Relaxed crystal structures

CdZnSn2N4 (I-4), relaxed in r2SCAN+rVV10:
{"group": "I-4", "cell": {"a": 4.885, "c": 9.641}, "sites": [["Cd", "2a", 0, 0, 0], ["Zn", "2c", 0, 0.5, 0.25], ["Sn", "2b", 0, 0, 0.5], ["Sn", "2d", 0, 0.5, 0.75], ["N", "8g", 0.2649, 0.2669, 0.1328]]}

ZnIn2SnN4 (I-4), relaxed in r2SCAN+rVV10:
{"group": "I-4", "cell": {"a": 4.873, "c": 9.698}, "sites": [["In", "2a", 0, 0, 0], ["Zn", "2c", 0, 0.5, 0.25], ["Sn", "2b", 0, 0, 0.5], ["In", "2d", 0, 0.5, 0.75], ["N", "8g", 0.2485, 0.267, 0.1261]]}

CdZnSn2N4 (Pc), relaxed in r2SCAN+rVV10:
{"group": "Pn", "cell": {"a": 6.92, "b": 5.948, "c": 5.589, "beta": 90.02}, "sites": [["Cd", "2a", 0.625, 0.8327, 0], ["Zn", "2a", 0.8754, 0.3342, 0.0007], ["Sn", "2a", 0.1254, 0.8276, 0.0014], ["Sn", "2a", 0.3745, 0.3375, 0.0012], ["N", "2a", 0.6248, 0.8368, 0.4067], ["N", "2a", 0.1258, 0.8052, 0.3709], ["N", "2a", 0.3903, 0.3442, 0.3703], ["N", "2a", 0.8598, 0.342, 0.3653]]}

CdZnSn2N4 (Pmn21), relaxed in r2SCAN+rVV10:
{"group": "Pmn2_1", "cell": {"a": 6.828, "b": 6.004, "c": 5.595}, "sites": [["Cd", "2a", 0, 0.8401, 0], ["Zn", "2a", 0, 0.1728, 0.5], ["Sn", "4b", 0.251, 0.3346, 0.0013], ["N", "2a", 0, 0.8445, 0.4064], ["N", "2a", 0, 0.1899, 0.8648], ["N", "4b", 0.2335, 0.3444, 0.3697]]}

CdZn2Sn3N6 (I-42d), relaxed in r2SCAN+rVV10:
{"group": "I-42d", "cell": {"a": 4.831, "c": 28.881}, "sites": [["Cd", "4a", 0, 0, 0], ["Zn", "8c", 0, 0, 0.3353], ["Sn", "4b", 0, 0, 0.5], ["Sn", "8c", 0, 0, 0.1658], ["N", "8d", 0.2477, 0.25, 0.125], ["N", "16e", 0.7328, 0.262, 0.0449]]}

CdZn3Sn4N8 (P-4), relaxed in r2SCAN+rVV10:
{"group": "P-4", "cell": {"a": 4.805, "c": 9.613}, "sites": [["Cd", "1a", 0, 0, 0], ["Zn", "1d", 0.5, 0.5, 0.5], ["Zn", "2g", 0, 0.5, 0.2564], ["Sn", "1c", 0.5, 0.5, 0], ["Sn", "1b", 0, 0, 0.5], ["Sn", "2g", 0, 0.5, 0.7445], ["N", "4h", 0.2625, 0.2663, 0.1356], ["N", "4h", 0.7488, 0.7511, 0.6222]]}

CdZn2Sn3N6 (I-4), relaxed in r2SCAN+rVV10:
{"group": "I-4", "cell": {"a": 4.832, "c": 28.859}, "sites": [["Cd", "4e", 0, 0, 0.334], ["Zn", "2a", 0, 0, 0], ["Zn", "4f", 0, 0.5, 0.0805], ["Zn", "2d", 0, 0.5, 0.75], ["Sn", "2b", 0, 0, 0.5], ["Sn", "4f", 0, 0.5, 0.9192], ["Sn", "4e", 0, 0, 0.165], ["Sn", "2c", 0, 0.5, 0.25], ["N", "8g", 0.249, 0.2511, 0.0404], ["N", "8g", 0.7649, 0.2383, 0.1205], ["N", "8g", 0.2345, 0.2316, 0.2103]]}

CdZn2Sn3N6 (Pna21), relaxed in r2SCAN+rVV10:
{"group": "Pna2_1", "cell": {"a": 17.736, "b": 6.85, "c": 5.543}, "sites": [["Cd", "4a", 0.3615, 0.6268, 0], ["Zn", "4a", 0.0301, 0.6223, -0.0008], ["Zn", "4a", 0.6921, 0.6257, -0.0007], ["Sn", "4a", 0.0268, 0.1301, 0.0004], ["Sn", "4a", 0.3614, 0.1237, -0.0005], ["Sn", "4a", 0.6962, 0.1222, 0.0007], ["N", "4a", 0.3615, 0.6279, 0.4067], ["N", "4a", 0.0283, 0.6213, 0.3725], ["N", "4a", 0.6964, 0.6397, 0.3657], ["N", "4a", 0.0174, 0.1279, 0.3719], ["N", "4a", 0.3598, 0.1236, 0.3748], ["N", "4a", 0.6999, 0.109, 0.3722]]}

CdZn2Sn3N6 (P31m), relaxed in r2SCAN+rVV10:
{"group": "P31m", "cell": {"a": 5.631, "c": 5.513}, "sites": [["Cd", "1a", 0, 0, 0.415], ["Zn", "2b", "1/3", "2/3", 0.4041], ["Sn", "3c", 0.6594, 0, -0.0506], ["N", "3c", 0.3529, 0, 0.1983], ["N", "1a", 0, 0, 0.7957], ["N", "2b", "1/3", "2/3", 0.7575]]}

CdZn2Sn3N6 (Pc), relaxed in r2SCAN+rVV10:
{"group": "Pn", "cell": {"a": 6.852, "b": 17.732, "c": 5.544, "beta": 90.01}, "sites": [["Cd", "2a", 0.625, 0.6113, 0], ["Cd", "2a", 0.6275, 0.9431, 0.0007], ["Zn", "2a", 0.6256, 0.2789, -0.0013], ["Zn", "2a", 0.8752, 0.1143, 0.0006], ["Zn", "2a", 0.8735, 0.443, -0.0004], ["Zn", "2a", 0.8807, 0.7765, 0.0009], ["Sn", "2a", 0.1248, 0.2759, 0.0012], ["Sn", "2a", 0.1259, 0.6101, -0.0004], ["Sn", "2a", 0.1281, 0.945, 0.0017], ["Sn", "2a", 0.3821, 0.1156, 0.0023], ["Sn", "2a", 0.3773, 0.4441, 0.0006], ["Sn", "2a", 0.3678, 0.7782, -0.0004], ["N", "2a", 0.6246, 0.2802, 0.3724], ["N", "2a", 0.6242, 0.6123, 0.4071], ["N", "2a", 0.6281, 0.942, 0.4089], ["N", "2a", 0.1256, 0.2674, 0.3734], ["N", "2a", 0.1257, 0.6107, 0.3749], ["N", "2a", 0.1296, 0.936, 0.3725], ["N", "2a", 0.3949, 0.1153, 0.3737], ["N", "2a", 0.3902, 0.4492, 0.3719], ["N", "2a", 0.373, 0.7758, 0.3751], ["N", "2a", 0.8607, 0.1141, 0.3665], ["N", "2a", 0.8609, 0.4485, 0.3656], ["N", "2a", 0.877, 0.7751, 0.3727]]}
